Relaxed structures: I-42d MgSiAs2(110) on P-4m2 Si3Ge(210) [diamond structure (310)]

2 cells of MgSiAs2(110) on 2 of Si3Ge(210), with [1-10] along [1-20]; the film is strained by +3.6% and +3.0% in the plane and −2.1% along its normal. The learned potential PET-MAD placed the film on the substrate, for up to three pairs of terminations. DFT then relaxed up to 6 Å on each side of the interface, with the rest of the substrate held and the rest of the film rigid, and the same atoms of each slab alone.

The strained slab of I-42d MgSiAs2(110) alone (44 As, 22 Mg and 22 Si atoms), relaxed in r2SCAN+rVV10:
88
Lattice="0 8.6493 0 -10.9919 0 0 0 0 34.56" pbc="T T F"
As -8.583 1.094 6.699
As -3.087 5.419 6.699
As -3.073 1.571 7.103
As -8.568 5.895 7.102
Mg -9.676 3.4 7.447
Mg -4.18 7.725 7.447
Si -4.149 3.655 7.57
Si -9.645 7.979 7.57
As -6.061 3.58 8.897
As -0.564 7.905 8.896
Mg -7.344 1.21 9.031
Mg -1.848 5.534 9.031
Si -1.845 1.292 9.097
Si -7.341 5.617 9.097
As -0.501 3.266 9.293
As -5.997 7.591 9.293
As -3.245 1.101 11.023
As -8.741 5.426 11.023
Mg -4.585 3.414 11.137
Mg -10.081 7.738 11.137
Si -10.078 3.438 11.181
Si -4.582 7.763 11.181
As -8.746 1.442 11.273
As -3.25 5.766 11.273
As -0.512 3.595 13.062
As -6.008 7.92 13.062
Si -7.35 1.261 13.197
Mg -1.814 1.261 13.194
Mg -7.31 5.586 13.194
Si -1.854 5.586 13.197
As -6.008 3.25 13.331
As -0.512 7.575 13.331
As -8.757 1.09 15.102
As -3.261 5.414 15.102
Mg -10.057 3.423 15.239
Si -4.602 3.424 15.239
Si -10.098 7.749 15.239
Mg -4.561 7.747 15.239
As -3.259 1.433 15.372
As -8.755 5.758 15.372
As -6.008 3.595 17.147
As -0.512 7.92 17.147
Mg -7.31 1.261 17.279
Si -1.854 1.261 17.281
Si -7.35 5.586 17.281
Mg -1.814 5.586 17.279
As -0.512 3.25 17.415
As -6.008 7.575 17.415
As -3.261 1.09 19.187
As -8.757 5.414 19.187
Si -10.098 3.424 19.324
Mg -4.561 3.423 19.323
Mg -10.057 7.747 19.323
Si -4.602 7.749 19.324
As -8.755 1.433 19.457
As -3.259 5.758 19.457
As -0.512 3.595 21.231
As -6.008 7.92 21.231
Si -7.35 1.261 21.365
Mg -1.814 1.261 21.363
Mg -7.31 5.586 21.363
Si -1.854 5.586 21.365
As -6.008 3.25 21.5
As -0.512 7.575 21.5
As -8.748 1.088 23.29
As -3.252 5.412 23.29
Mg -10.078 3.434 23.417
Si -4.582 3.41 23.384
Si -10.078 7.735 23.384
Mg -4.582 7.759 23.417
As -3.24 1.425 23.539
As -8.736 5.749 23.539
As -6.001 3.578 25.271
As -0.505 7.903 25.271
Si -1.835 1.243 25.467
Mg -7.339 1.302 25.536
Si -7.33 5.568 25.467
Mg -1.843 5.626 25.536
As -0.541 3.278 25.656
As -6.037 7.602 25.656
Si -9.634 3.205 27.011
Si -4.138 7.529 27.011
Mg -4.166 3.448 27.093
Mg -9.662 7.773 27.093
As -3.067 0.963 27.472
As -8.563 5.288 27.472
As -8.599 1.418 27.862
As -3.103 5.743 27.862
